Relaxed structures from a DFT study of the reaction NH3(g) → NH2* + H* (dissociative adsorption) at neighbouring atoms of two dimers in one row (bare Ge and bare Ge) on clean Si(001)-2×1

They can include metastable forms and reference structures, such as a clean host or a free molecule. Learned potentials proposed many of the starting structures, and made any amorphous part.

A slab (Ge2H35NSi110), relaxed in r2SCAN+rVV10 with the first 64 atoms held:
148
Lattice="15.3748 0 0 0 15.3748 0 0 0 25" pbc="T T F"
H 1.922 0.789 6
H 5.766 0.789 6
H 9.609 0.789 6
H 13.453 0.789 6
H 1.922 3.055 6
H 5.766 3.055 6
H 9.609 3.055 6
H 13.453 3.055 6
H 1.922 4.633 6
H 5.766 4.633 6
H 9.609 4.633 6
H 13.453 4.633 6
H 1.922 6.899 6
H 5.766 6.899 6
H 9.609 6.899 6
H 13.453 6.899 6
H 1.922 8.476 6
H 5.766 8.476 6
H 9.609 8.476 6
H 13.453 8.476 6
H 1.922 10.742 6
H 5.766 10.742 6
H 9.609 10.742 6
H 13.453 10.742 6
H 1.922 12.32 6
H 5.766 12.32 6
H 9.609 12.32 6
H 13.453 12.32 6
H 1.922 14.586 6
H 5.766 14.586 6
H 9.609 14.586 6
H 13.453 14.586 6
Si 1.922 1.922 6.968
Si 5.766 1.922 6.968
Si 9.609 1.922 6.968
Si 13.453 1.922 6.968
Si 1.922 5.766 6.968
Si 5.766 5.766 6.968
Si 9.609 5.766 6.968
Si 13.453 5.766 6.968
Si 1.922 9.609 6.968
Si 5.766 9.609 6.968
Si 9.609 9.609 6.968
Si 13.453 9.609 6.968
Si 1.922 13.453 6.968
Si 5.766 13.453 6.968
Si 9.609 13.453 6.968
Si 13.453 13.453 6.968
Si 0 1.922 8.327
Si 3.844 1.922 8.327
Si 7.687 1.922 8.327
Si 11.531 1.922 8.327
Si 0 5.766 8.327
Si 3.844 5.766 8.327
Si 7.687 5.766 8.327
Si 11.531 5.766 8.327
Si 0 9.609 8.327
Si 3.844 9.609 8.327
Si 7.687 9.609 8.327
Si 11.531 9.609 8.327
Si 0 13.453 8.327
Si 3.844 13.453 8.327
Si 7.687 13.453 8.327
Si 11.531 13.453 8.327
Si 3.909 0 9.682
Si 7.669 0.001 9.685
Si 11.588 0 9.683
Si 15.359 0.001 9.684
Si 3.862 3.843 9.684
Si 7.63 3.844 9.687
Si 11.546 3.844 9.686
Si 15.309 3.844 9.682
Si 3.911 7.687 9.684
Si 7.67 7.686 9.687
Si 11.586 7.688 9.686
Si 15.358 7.687 9.684
Si 3.864 11.532 9.683
Si 7.624 11.53 9.681
Si 11.546 11.531 9.682
Si 15.311 11.531 9.676
Si 1.954 0.001 10.94
Si 1.891 3.843 10.938
Si 1.954 7.687 10.94
Si 1.892 11.531 10.931
Si 9.578 11.529 10.938
Si 9.633 15.368 10.947
Si 9.584 3.844 10.955
Si 9.631 7.693 10.953
Si 13.48 0.005 11.133
Si 5.739 3.841 11.142
Si 13.423 3.843 11.142
Si 5.796 7.69 11.148
Si 13.48 7.683 11.135
Si 5.738 11.533 11.142
Si 13.428 11.532 11.131
Si 5.793 15.372 11.144
Si 1.924 1.923 12.268
Si 9.615 1.916 12.277
Si 1.924 5.765 12.267
Si 9.617 5.769 12.283
Si 1.924 9.613 12.262
Si 9.609 9.615 12.27
Si 1.923 13.449 12.261
Si 9.606 13.447 12.262
Si 13.451 1.921 12.549
Si 13.452 5.764 12.55
Si 13.448 9.608 12.532
Si 13.448 13.458 12.532
Si 5.771 1.92 12.551
Si 5.769 5.762 12.553
Si 5.776 9.616 12.556
Si 5.776 13.451 12.555
Si 3.74 1.816 13.803
Si 11.431 1.811 13.815
Si 0.105 2.03 13.8
Si 7.797 2.02 13.811
Si 7.796 5.628 13.804
Si 0.106 5.656 13.799
Si 3.74 5.87 13.803
Si 11.438 5.884 13.823
Si 3.737 9.512 13.802
Si 11.415 9.53 13.764
Si 0.099 9.713 13.783
Si 7.802 9.759 13.808
Si 0.099 13.348 13.784
Si 7.804 13.343 13.811
Si 11.408 13.531 13.753
Si 3.736 13.554 13.802
Si 0.989 -0.001 14.526
Si 2.852 3.843 14.54
Si 10.549 3.847 14.546
Si 0.989 7.687 14.526
Si 8.686 15.365 14.516
Ge 8.665 7.697 14.601
Si 2.842 11.533 14.556
Si 10.744 11.533 14.792
Si 10.91 15.343 15.236
Si 0.626 3.843 15.261
Si 8.325 3.83 15.258
Si 3.21 7.691 15.251
Si 10.974 7.723 15.272
Si 0.594 11.531 15.253
Si 3.209 15.372 15.254
Ge 8.328 11.547 15.409
H 12.689 11.528 16.381
N 11.675 11.55 16.51
H 11.446 12.395 17.032
H 11.416 10.74 17.072

A slab (Ge2H35NSi110), relaxed in r2SCAN+rVV10 with the first 64 atoms held:
148
Lattice="15.3748 0 0 0 15.3748 0 0 0 25" pbc="T T F"
H 1.922 0.789 6
H 5.766 0.789 6
H 9.609 0.789 6
H 13.453 0.789 6
H 1.922 3.055 6
H 5.766 3.055 6
H 9.609 3.055 6
H 13.453 3.055 6
H 1.922 4.633 6
H 5.766 4.633 6
H 9.609 4.633 6
H 13.453 4.633 6
H 1.922 6.899 6
H 5.766 6.899 6
H 9.609 6.899 6
H 13.453 6.899 6
H 1.922 8.476 6
H 5.766 8.476 6
H 9.609 8.476 6
H 13.453 8.476 6
H 1.922 10.742 6
H 5.766 10.742 6
H 9.609 10.742 6
H 13.453 10.742 6
H 1.922 12.32 6
H 5.766 12.32 6
H 9.609 12.32 6
H 13.453 12.32 6
H 1.922 14.586 6
H 5.766 14.586 6
H 9.609 14.586 6
H 13.453 14.586 6
Si 1.922 1.922 6.968
Si 5.766 1.922 6.968
Si 9.609 1.922 6.968
Si 13.453 1.922 6.968
Si 1.922 5.766 6.968
Si 5.766 5.766 6.968
Si 9.609 5.766 6.968
Si 13.453 5.766 6.968
Si 1.922 9.609 6.968
Si 5.766 9.609 6.968
Si 9.609 9.609 6.968
Si 13.453 9.609 6.968
Si 1.922 13.453 6.968
Si 5.766 13.453 6.968
Si 9.609 13.453 6.968
Si 13.453 13.453 6.968
Si 0 1.922 8.327
Si 3.844 1.922 8.327
Si 7.687 1.922 8.327
Si 11.531 1.922 8.327
Si 0 5.766 8.327
Si 3.844 5.766 8.327
Si 7.687 5.766 8.327
Si 11.531 5.766 8.327
Si 0 9.609 8.327
Si 3.844 9.609 8.327
Si 7.687 9.609 8.327
Si 11.531 9.609 8.327
Si 0 13.453 8.327
Si 3.844 13.453 8.327
Si 7.687 13.453 8.327
Si 11.531 13.453 8.327
Si 3.909 0 9.682
Si 7.67 0.001 9.686
Si 11.588 0 9.683
Si 15.359 0.001 9.684
Si 3.862 3.843 9.685
Si 7.63 3.845 9.687
Si 11.546 3.844 9.686
Si 15.309 3.844 9.682
Si 3.911 7.687 9.684
Si 7.669 7.686 9.686
Si 11.586 7.687 9.685
Si 15.358 7.686 9.684
Si 3.865 11.532 9.683
Si 7.624 11.53 9.681
Si 11.546 11.531 9.682
Si 15.311 11.531 9.676
Si 1.954 0 10.941
Si 1.89 3.844 10.939
Si 1.954 7.687 10.94
Si 1.892 11.531 10.931
Si 9.578 11.529 10.938
Si 9.633 15.368 10.948
Si 9.584 3.844 10.954
Si 9.63 7.692 10.951
Si 13.48 0.005 11.134
Si 5.739 3.842 11.142
Si 13.423 3.843 11.142
Si 5.796 7.69 11.148
Si 13.479 7.683 11.135
Si 5.738 11.532 11.142
Si 13.428 11.532 11.13
Si 5.793 15.371 11.144
Si 1.923 1.923 12.268
Si 9.614 1.916 12.276
Si 1.923 5.765 12.267
Si 9.618 5.769 12.282
Si 1.923 9.614 12.262
Si 9.609 9.613 12.268
Si 1.923 13.448 12.261
Si 9.607 13.446 12.263
Si 13.45 1.922 12.55
Si 13.448 9.607 12.53
Si 13.448 13.458 12.532
Si 5.771 1.92 12.551
Si 5.77 5.762 12.553
Si 13.451 5.764 12.55
Si 5.776 9.616 12.557
Si 5.776 13.451 12.556
Si 3.741 1.817 13.801
Si 11.43 1.813 13.815
Si 0.104 2.03 13.801
Si 7.798 2.021 13.811
Si 7.798 5.627 13.804
Si 0.105 5.654 13.8
Si 3.74 5.872 13.802
Si 11.437 5.884 13.825
Si 3.736 9.513 13.803
Si 11.415 9.529 13.761
Si 0.098 9.715 13.782
Si 7.804 9.76 13.805
Si 0.099 13.347 13.784
Si 7.805 13.343 13.811
Si 11.409 13.531 13.756
Si 3.736 13.552 13.803
Si 0.985 -0.001 14.528
Si 2.855 3.844 14.537
Si 10.541 3.848 14.543
Si 0.982 7.687 14.527
Si 8.686 15.366 14.514
Ge 8.666 7.696 14.6
Si 2.839 11.533 14.555
Si 10.745 11.531 14.792
Si 3.203 7.691 15.248
Si 10.909 15.345 15.237
Si 3.206 15.373 15.248
Si 0.631 3.842 15.261
Si 8.318 3.83 15.266
Si 10.975 7.724 15.274
Si 0.591 11.53 15.256
Ge 8.329 11.546 15.408
H 12.691 11.539 16.38
N 11.677 11.53 16.51
H 11.44 10.695 17.046
H 11.424 12.351 17.059

A slab (Ge2H35NSi110), relaxed in r2SCAN+rVV10 with the first 64 atoms held:
148
Lattice="15.3748 0 0 0 15.3748 0 0 0 25" pbc="T T F"
H 1.922 0.789 6
H 5.766 0.789 6
H 9.609 0.789 6
H 13.453 0.789 6
H 1.922 3.055 6
H 5.766 3.055 6
H 9.609 3.055 6
H 13.453 3.055 6
H 1.922 4.633 6
H 5.766 4.633 6
H 9.609 4.633 6
H 13.453 4.633 6
H 1.922 6.899 6
H 5.766 6.899 6
H 9.609 6.899 6
H 13.453 6.899 6
H 1.922 8.476 6
H 5.766 8.476 6
H 9.609 8.476 6
H 13.453 8.476 6
H 1.922 10.742 6
H 5.766 10.742 6
H 9.609 10.742 6
H 13.453 10.742 6
H 1.922 12.32 6
H 5.766 12.32 6
H 9.609 12.32 6
H 13.453 12.32 6
H 1.922 14.586 6
H 5.766 14.586 6
H 9.609 14.586 6
H 13.453 14.586 6
Si 1.922 1.922 6.968
Si 5.766 1.922 6.968
Si 9.609 1.922 6.968
Si 13.453 1.922 6.968
Si 1.922 5.766 6.968
Si 5.766 5.766 6.968
Si 9.609 5.766 6.968
Si 13.453 5.766 6.968
Si 1.922 9.609 6.968
Si 5.766 9.609 6.968
Si 9.609 9.609 6.968
Si 13.453 9.609 6.968
Si 1.922 13.453 6.968
Si 5.766 13.453 6.968
Si 9.609 13.453 6.968
Si 13.453 13.453 6.968
Si 0 1.922 8.327
Si 3.844 1.922 8.327
Si 7.687 1.922 8.327
Si 11.531 1.922 8.327
Si 0 5.766 8.327
Si 3.844 5.766 8.327
Si 7.687 5.766 8.327
Si 11.531 5.766 8.327
Si 0 9.609 8.327
Si 3.844 9.609 8.327
Si 7.687 9.609 8.327
Si 11.531 9.609 8.327
Si 0 13.453 8.327
Si 3.844 13.453 8.327
Si 7.687 13.453 8.327
Si 11.531 13.453 8.327
Si 3.908 0.001 9.68
Si 7.674 -0.001 9.687
Si 11.588 -0.001 9.687
Si 15.356 0.001 9.685
Si 3.859 3.843 9.682
Si 7.63 3.844 9.682
Si 11.551 3.841 9.684
Si 15.309 3.844 9.683
Si 3.908 7.687 9.678
Si 7.676 7.689 9.687
Si 11.591 7.688 9.686
Si 15.355 7.687 9.684
Si 3.861 11.532 9.684
Si 7.631 11.531 9.683
Si 11.551 11.533 9.684
Si 15.311 11.531 9.683
Si 1.953 0 10.937
Si 1.89 3.844 10.941
Si 9.587 3.843 10.942
Si 1.953 7.687 10.933
Si 1.891 11.531 10.941
Si 9.587 11.525 10.944
Si 9.64 7.695 10.955
Si 9.635 15.366 10.959
Si 5.793 0.002 11.137
Si 13.479 0.002 11.141
Si 5.736 3.84 11.132
Si 13.424 3.847 11.146
Si 5.793 7.688 11.133
Si 13.48 7.687 11.142
Si 5.738 11.536 11.134
Si 13.426 11.528 11.143
Si 1.917 1.92 12.267
Si 9.607 1.924 12.276
Si 1.918 5.77 12.264
Si 9.615 5.76 12.264
Si 1.918 9.605 12.264
Si 9.605 9.622 12.283
Si 9.604 13.436 12.283
Si 1.919 13.455 12.268
Si 5.765 1.923 12.546
Si 5.768 5.76 12.533
Si 5.77 9.613 12.534
Si 5.765 13.458 12.543
Si 13.451 13.453 12.545
Si 13.447 1.923 12.551
Si 13.44 5.769 12.557
Si 13.443 9.605 12.551
Si 7.807 5.645 13.748
Si 3.737 1.813 13.797
Si 11.42 1.825 13.811
Si 0.101 2.025 13.803
Si 7.785 2.036 13.811
Si 0.105 5.665 13.804
Si 3.744 5.873 13.786
Si 11.417 5.895 13.822
Si 3.745 9.506 13.783
Si 11.426 9.488 13.824
Si 0.104 9.708 13.802
Si 7.794 9.73 13.769
Si 0.102 13.347 13.802
Si 7.78 13.354 13.81
Si 11.43 13.544 13.808
Si 3.739 13.566 13.798
Si 8.673 0.005 14.518
Si 2.852 3.845 14.522
Si 10.534 3.861 14.53
Si 2.855 11.534 14.523
Si 10.557 11.517 14.548
Si 0.99 15.373 14.537
Si 0.996 7.688 14.553
Ge 8.521 7.686 14.783
Si 8.305 3.861 15.244
Si 10.892 15.371 15.248
Si 3.217 0.002 15.263
Si 0.633 3.845 15.254
Si 3.242 7.691 15.253
Si 10.934 7.69 15.337
Si 0.633 11.528 15.253
Ge 8.265 11.529 15.38
H 6.527 7.704 16.491
N 7.534 7.642 16.632
H 7.736 6.767 17.111
H 7.825 8.417 17.221

A slab (Ge2H37NSi110), relaxed in r2SCAN+rVV10 with the first 64 atoms held:
150
Lattice="15.3748 0 0 0 15.3748 0 0 0 25" pbc="T T F"
H 1.922 0.789 6
H 5.766 0.789 6
H 9.609 0.789 6
H 13.453 0.789 6
H 1.922 3.055 6
H 5.766 3.055 6
H 9.609 3.055 6
H 13.453 3.055 6
H 1.922 4.633 6
H 5.766 4.633 6
H 9.609 4.633 6
H 13.453 4.633 6
H 1.922 6.899 6
H 5.766 6.899 6
H 9.609 6.899 6
H 13.453 6.899 6
H 1.922 8.476 6
H 5.766 8.476 6
H 9.609 8.476 6
H 13.453 8.476 6
H 1.922 10.742 6
H 5.766 10.742 6
H 9.609 10.742 6
H 13.453 10.742 6
H 1.922 12.32 6
H 5.766 12.32 6
H 9.609 12.32 6
H 13.453 12.32 6
H 1.922 14.586 6
H 5.766 14.586 6
H 9.609 14.586 6
H 13.453 14.586 6
Si 1.922 1.922 6.968
Si 5.766 1.922 6.968
Si 9.609 1.922 6.968
Si 13.453 1.922 6.968
Si 1.922 5.766 6.968
Si 5.766 5.766 6.968
Si 9.609 5.766 6.968
Si 13.453 5.766 6.968
Si 1.922 9.609 6.968
Si 5.766 9.609 6.968
Si 9.609 9.609 6.968
Si 13.453 9.609 6.968
Si 1.922 13.453 6.968
Si 5.766 13.453 6.968
Si 9.609 13.453 6.968
Si 13.453 13.453 6.968
Si 0 1.922 8.327
Si 3.844 1.922 8.327
Si 7.687 1.922 8.327
Si 11.531 1.922 8.327
Si 0 5.766 8.327
Si 3.844 5.766 8.327
Si 7.687 5.766 8.327
Si 11.531 5.766 8.327
Si 0 9.609 8.327
Si 3.844 9.609 8.327
Si 7.687 9.609 8.327
Si 11.531 9.609 8.327
Si 0 13.453 8.327
Si 3.844 13.453 8.327
Si 7.687 13.453 8.327
Si 11.531 13.453 8.327
Si 3.903 0.003 9.678
Si 7.675 0.002 9.688
Si 11.588 0 9.687
Si 15.354 0 9.687
Si 3.863 3.842 9.685
Si 7.631 3.845 9.688
Si 11.546 3.842 9.685
Si 15.315 3.841 9.678
Si 3.904 7.686 9.679
Si 7.665 7.688 9.683
Si 11.581 7.689 9.686
Si 15.354 7.687 9.684
Si 3.863 11.532 9.684
Si 7.638 11.529 9.686
Si 11.555 11.53 9.682
Si 15.315 11.533 9.678
Si 1.951 0.001 10.94
Si 1.892 3.843 10.94
Si 1.951 7.687 10.937
Si 9.623 7.699 10.95
Si 1.893 11.533 10.938
Si 9.595 11.518 10.949
Si 9.585 3.85 10.957
Si 9.637 15.371 10.96
Si 5.789 0.01 11.132
Si 5.739 3.844 11.142
Si 13.43 3.835 11.13
Si 5.786 7.68 11.136
Si 13.473 7.69 11.136
Si 5.744 11.532 11.135
Si 13.434 11.537 11.135
Si 13.476 15.372 11.146
Si 1.92 1.922 12.267
Si 9.606 1.925 12.29
Si 1.924 5.766 12.264
Si 9.578 5.779 12.267
Si 1.921 9.61 12.263
Si 9.609 9.608 12.283
Si 9.642 13.439 12.265
Si 1.919 13.454 12.267
Si 13.467 5.756 12.528
Si 5.758 9.608 12.534
Si 13.457 9.613 12.538
Si 5.752 13.464 12.53
Si 5.766 1.922 12.554
Si 13.451 1.922 12.552
Si 5.774 5.759 12.552
Si 13.444 13.452 12.556
Si 7.792 13.444 13.748
Si 3.735 1.818 13.803
Si 11.431 1.811 13.824
Si 0.104 2.025 13.804
Si 7.785 2.039 13.83
Si 0.108 5.656 13.799
Si 7.804 5.684 13.794
Si 11.433 5.796 13.756
Si 3.742 5.871 13.796
Si 3.737 9.503 13.793
Si 7.787 9.618 13.765
Si 11.427 9.608 13.779
Si 0.106 9.719 13.797
Si 0.102 13.344 13.801
Si 11.411 13.503 13.803
Si 3.735 13.566 13.802
Si 8.724 0.043 14.543
Si 2.85 3.847 14.535
Si 10.493 3.813 14.545
Si 0.986 7.688 14.535
Si 2.853 11.533 14.529
Si 0.986 15.371 14.539
Ge 8.37 7.673 15.032
Si 10.822 7.69 15.01
Ge 8.432 11.536 15.045
Si 10.874 11.544 15.001
Si 10.94 15.349 15.242
Si 3.211 0.003 15.26
Si 0.626 3.843 15.258
Si 8.278 3.866 15.255
Si 3.215 7.687 15.251
Si 0.63 11.53 15.26
H 11.382 7.662 16.392
H 11.402 11.53 16.396
H 7.848 11.572 16.461
N 7.791 7.856 16.788
H 6.784 7.975 16.833
H 8.019 7.04 17.346

A slab (Ge2H35NSi110), relaxed in r2SCAN+rVV10 with the first 64 atoms held:
148
Lattice="15.3748 0 0 0 15.3748 0 0 0 25" pbc="T T F"
H 1.922 0.789 6
H 5.766 0.789 6
H 9.609 0.789 6
H 13.453 0.789 6
H 1.922 3.055 6
H 5.766 3.055 6
H 9.609 3.055 6
H 13.453 3.055 6
H 1.922 4.633 6
H 5.766 4.633 6
H 9.609 4.633 6
H 13.453 4.633 6
H 1.922 6.899 6
H 5.766 6.899 6
H 9.609 6.899 6
H 13.453 6.899 6
H 1.922 8.476 6
H 5.766 8.476 6
H 9.609 8.476 6
H 13.453 8.476 6
H 1.922 10.742 6
H 5.766 10.742 6
H 9.609 10.742 6
H 13.453 10.742 6
H 1.922 12.32 6
H 5.766 12.32 6
H 9.609 12.32 6
H 13.453 12.32 6
H 1.922 14.586 6
H 5.766 14.586 6
H 9.609 14.586 6
H 13.453 14.586 6
Si 1.922 1.922 6.968
Si 5.766 1.922 6.968
Si 9.609 1.922 6.968
Si 13.453 1.922 6.968
Si 1.922 5.766 6.968
Si 5.766 5.766 6.968
Si 9.609 5.766 6.968
Si 13.453 5.766 6.968
Si 1.922 9.609 6.968
Si 5.766 9.609 6.968
Si 9.609 9.609 6.968
Si 13.453 9.609 6.968
Si 1.922 13.453 6.968
Si 5.766 13.453 6.968
Si 9.609 13.453 6.968
Si 13.453 13.453 6.968
Si 0 1.922 8.327
Si 3.844 1.922 8.327
Si 7.687 1.922 8.327
Si 11.531 1.922 8.327
Si 0 5.766 8.327
Si 3.844 5.766 8.327
Si 7.687 5.766 8.327
Si 11.531 5.766 8.327
Si 0 9.609 8.327
Si 3.844 9.609 8.327
Si 7.687 9.609 8.327
Si 11.531 9.609 8.327
Si 0 13.453 8.327
Si 3.844 13.453 8.327
Si 7.687 13.453 8.327
Si 11.531 13.453 8.327
Si 3.902 0.003 9.677
Si 7.672 0.001 9.685
Si 11.586 0 9.688
Si 15.354 0.001 9.686
Si 3.862 3.842 9.684
Si 7.628 3.845 9.685
Si 11.545 3.842 9.685
Si 15.316 3.842 9.677
Si 3.905 7.685 9.678
Si 7.668 7.688 9.686
Si 11.58 7.69 9.689
Si 15.356 7.687 9.683
Si 3.863 11.532 9.683
Si 7.642 11.528 9.69
Si 11.554 11.529 9.685
Si 15.316 11.533 9.678
Si 1.95 0.001 10.939
Si 1.892 3.843 10.939
Si 1.951 7.686 10.937
Si 1.894 11.532 10.938
Si 9.583 3.847 10.952
Si 9.626 7.694 10.961
Si 9.6 11.513 10.962
Si 9.632 15.368 10.957
Si 5.786 0.012 11.128
Si 13.477 0.001 11.143
Si 5.737 3.844 11.139
Si 13.431 3.835 11.129
Si 5.786 7.679 11.135
Si 13.476 7.689 11.135
Si 5.744 11.533 11.133
Si 13.435 11.539 11.134
Si 1.921 1.922 12.267
Si 9.603 1.922 12.282
Si 1.924 5.765 12.264
Si 9.573 5.77 12.274
Si 1.923 9.608 12.262
Si 9.604 9.602 12.305
Si 9.637 13.439 12.27
Si 1.921 13.454 12.265
Si 13.475 5.757 12.526
Si 5.752 9.608 12.531
Si 13.472 9.614 12.533
Si 5.748 13.467 12.525
Si 5.765 1.924 12.551
Si 13.452 1.924 12.551
Si 5.771 5.758 12.55
Si 13.45 13.456 12.552
Si 7.782 13.451 13.747
Si 3.736 1.816 13.802
Si 11.427 1.82 13.812
Si 0.106 2.029 13.804
Si 7.783 2.046 13.823
Si 0.113 5.655 13.802
Si 7.797 5.676 13.795
Si 11.445 5.798 13.758
Si 3.741 5.871 13.795
Si 3.736 9.502 13.794
Si 7.771 9.619 13.773
Si 11.456 9.61 13.787
Si 0.113 9.719 13.799
Si 0.106 13.347 13.798
Si 11.421 13.526 13.799
Si 3.736 13.568 13.8
Si 0.991 0 14.536
Si 8.717 0.05 14.536
Si 2.852 3.846 14.536
Si 10.495 3.823 14.541
Si 0.991 7.687 14.536
Si 2.858 11.534 14.529
Si 10.857 11.556 14.936
Ge 8.346 7.668 15.031
Si 10.8 7.69 14.965
Ge 8.423 11.542 15.042
Si 10.931 15.365 15.239
Si 3.216 0.004 15.264
Si 0.629 3.842 15.265
Si 8.278 3.864 15.259
Si 3.219 7.686 15.255
Si 0.635 11.534 15.256
H 7.861 11.583 16.466
N 7.774 7.844 16.788
H 6.764 7.939 16.839
H 8.025 7.035 17.347
